Relaxed surfaces of La2W2O9 (P-1)

Miller indices refer to the conventional cell with roughly a = 7.0 Å, b = 7.2 Å, c = 7.3 Å, alpha = 70.3°, beta = 83.6°, gamma = 85.3°. A slab's termination, or an adsorbate's site, needn't be the most stable one. Unless it was free, the lattice is the bulk crystal's, which may come from another functional.

A (100) slab with H2O added as an adsorbate (H2La8O37W8), relaxed in r2SCAN with the first 15 atoms held:
55
Lattice="-2.444 6.87 0 -7.3042 0 0 0 0 29.4975" pbc="T T F"
O -7.663 5.989 6.605
O -4.341 1.656 7.538
La -6.571 4.115 7.664
O -4.041 4.522 7.654
O -7.04 0.938 7.911
O -1.597 3.181 7.863
W -5.347 0.275 7.981
O -6.194 6.179 8.745
W -2.736 4.291 8.842
La -2.031 0.933 8.938
O -8.505 5.364 9.059
O -6.094 3.581 9.905
O -3.594 5.716 9.931
O -5.332 0.941 10.013
O -2.948 3.026 10.117
O -7.707 1.202 11.004
W -6.169 2.215 11.11
La -7.009 5.662 11.175
O -2.731 0.383 11.275
W -3.654 6.129 11.893
O -2.023 5.337 11.975
O -7.228 3.368 12.244
O -4.962 2.055 12.432
O -4.74 4.798 12.358
La -2.257 2.493 12.62
O -1.148 0.311 13.374
O -6.998 5.826 13.622
La -5.882 3.652 14.379
O -3.403 1.343 14.627
O -3.188 4.084 14.571
O -8.22 2.781 14.76
O -6.121 0.81 15.024
W -4.491 0.015 15.096
O -5.413 5.762 15.717
La -1.14 0.49 15.829
W -1.981 3.932 15.896
O -7.754 4.958 16
O -5.187 3.128 16.865
O -2.835 5.198 16.997
O -4.527 0.436 17.054
O -2.051 2.569 17.1
O -6.921 0.766 17.926
La -6.107 5.219 18.049
W -5.399 1.85 18.13
O -4.381 6.843 18.273
W -2.797 5.889 19.021
O -6.532 2.976 19.116
O -8.427 5.175 19.07
O -4.116 1.619 19.33
La -1.521 2.078 19.376
O -3.842 4.535 19.532
O -0.405 0.168 20.397
H -3.354 3.624 20.929
O -2.773 3.021 21.455
H -3.381 2.4 21.869

A (100) slab with NH3 added as an adsorbate (H3La8NO36W8), relaxed in r2SCAN with the first 15 atoms held:
56
Lattice="-2.444 6.87 0 -7.3042 0 0 0 0 29.4975" pbc="T T F"
O -7.663 5.989 6.605
O -4.341 1.656 7.538
La -6.571 4.115 7.664
O -4.041 4.522 7.654
O -7.04 0.938 7.911
O -1.597 3.181 7.863
W -5.347 0.275 7.981
O -6.194 6.179 8.745
W -2.736 4.291 8.842
La -2.031 0.933 8.938
O -8.505 5.364 9.059
O -6.094 3.581 9.905
O -3.594 5.716 9.931
O -5.332 0.941 10.013
O -2.948 3.026 10.117
O -7.707 1.203 11.005
W -6.168 2.216 11.111
La -7.009 5.662 11.175
O -2.731 0.382 11.275
W -3.654 6.128 11.893
O -2.023 5.336 11.975
O -7.227 3.369 12.245
O -4.962 2.054 12.433
O -4.742 4.798 12.358
La -2.256 2.491 12.617
O -1.149 0.311 13.374
O -6.996 5.83 13.624
La -5.881 3.651 14.379
O -3.403 1.343 14.632
O -3.188 4.082 14.565
O -8.219 2.781 14.754
O -6.12 0.807 15.033
W -4.489 0.014 15.101
O -5.41 5.763 15.721
La -1.138 0.491 15.828
W -1.979 3.932 15.888
O -7.743 4.95 15.999
O -5.195 3.121 16.874
O -2.821 5.209 16.982
O -4.528 0.436 17.065
O -2.059 2.571 17.09
O -6.915 0.763 17.956
La -6.108 5.213 18.049
W -5.391 1.848 18.148
O -4.382 6.846 18.259
W -2.814 5.87 19.018
O -6.524 2.972 19.137
O -8.447 5.139 19.088
O -4.105 1.623 19.35
La -1.515 2.076 19.363
O -3.879 4.525 19.475
O -0.438 0.128 20.416
H -3.448 3.45 21.15
N -2.733 2.904 21.635
H -3.213 2.155 22.12
H -2.31 3.503 22.333
